Relaxed surfaces of GaO2Li (Pmc21)

Miller indices refer to the conventional cell with roughly a = 3.1 Å, b = 5.5 Å, c = 5.0 Å. A slab's termination, or an adsorbate's site, needn't be the most stable one. Unless it was free, the lattice is the bulk crystal's, which may come from another functional.

A (100) slab (8 Ga, 8 Li and 16 O atoms), relaxed in r2SCAN+rVV10:
32
Lattice="4.9809 0 0 0 5.4828 0 0 0 26.3722" pbc="T T F"
Li 1.129 4.471 6.849
O 2.883 4.613 6.868
Ga 3.455 3.764 8.252
O 0.429 3.787 8.479
Li 0.313 1.898 8.612
O 3.38 1.988 8.69
O 3.406 4.724 10.043
O 0.943 0.879 10.084
Ga 2.791 1.021 10.068
Ga 0.347 4.627 10.093
O 0.845 3.737 11.625
Li 2.808 3.653 11.622
O 3.333 1.787 11.68
Li 0.306 1.867 11.652
O 0.923 0.835 13.199
Ga 2.774 0.904 13.191
Ga 0.284 4.578 13.181
O 3.413 4.648 13.173
O 3.336 1.746 14.748
Li 2.797 3.616 14.72
O 0.843 3.696 14.692
Li 0.318 1.829 14.751
O 0.915 0.759 16.33
Ga 2.837 0.856 16.28
Ga 0.3 4.462 16.305
O 3.434 4.604 16.288
O 0.889 3.495 17.682
Li 2.804 3.585 17.76
O 2.92 1.696 17.893
Ga 0.964 1.719 18.121
O 0.393 0.87 19.504
Li 3.619 1.012 19.523

A (100) slab (12 Ga, 12 Li and 24 O atoms), relaxed in r2SCAN+rVV10 with the first 20 atoms held:
48
Lattice="4.9809 0 0 0 5.4828 0 0 0 32.5283" pbc="T T F"
O 0.65 0.824 13.186
Ga 2.5 0.915 13.186
Ga 0.01 4.568 13.186
O 3.141 4.659 13.186
Li 0.032 1.838 14.725
O 3.054 1.784 14.725
Li 2.522 3.645 14.725
O 0.563 3.699 14.725
O 0.65 0.824 16.264
Ga 2.5 0.915 16.264
Ga 0.01 4.568 16.264
O 3.141 4.659 16.264
Li 0.032 1.838 17.803
O 3.054 1.784 17.803
Li 2.522 3.645 17.803
O 0.563 3.699 17.803
O 0.65 0.824 19.342
Ga 2.5 0.915 19.342
Ga 0.01 4.568 19.342
O 3.141 4.659 19.342
Li 0.859 4.458 6.858
O 2.612 4.605 6.874
Ga 3.184 3.75 8.255
O 0.158 3.768 8.487
Li 0.038 1.879 8.608
O 3.105 1.971 8.68
O 3.133 4.71 10.048
O 0.67 0.862 10.08
Ga 2.517 1.008 10.062
Ga 0.074 4.611 10.099
Li 0.032 1.851 11.642
O 0.571 3.721 11.635
Li 2.537 3.651 11.631
O 3.06 1.785 11.668
Li 0.046 1.832 20.897
O 3.062 1.762 20.893
Li 2.522 3.632 20.886
O 0.57 3.698 20.861
Ga 2.565 0.872 22.429
O 3.16 4.621 22.448
O 0.643 0.773 22.48
Ga 0.027 4.475 22.466
O 0.614 3.512 23.848
Li 2.529 3.604 23.92
O 2.649 1.715 24.041
Ga 0.693 1.733 24.273
O 0.122 0.878 25.654
Li 3.349 1.025 25.671
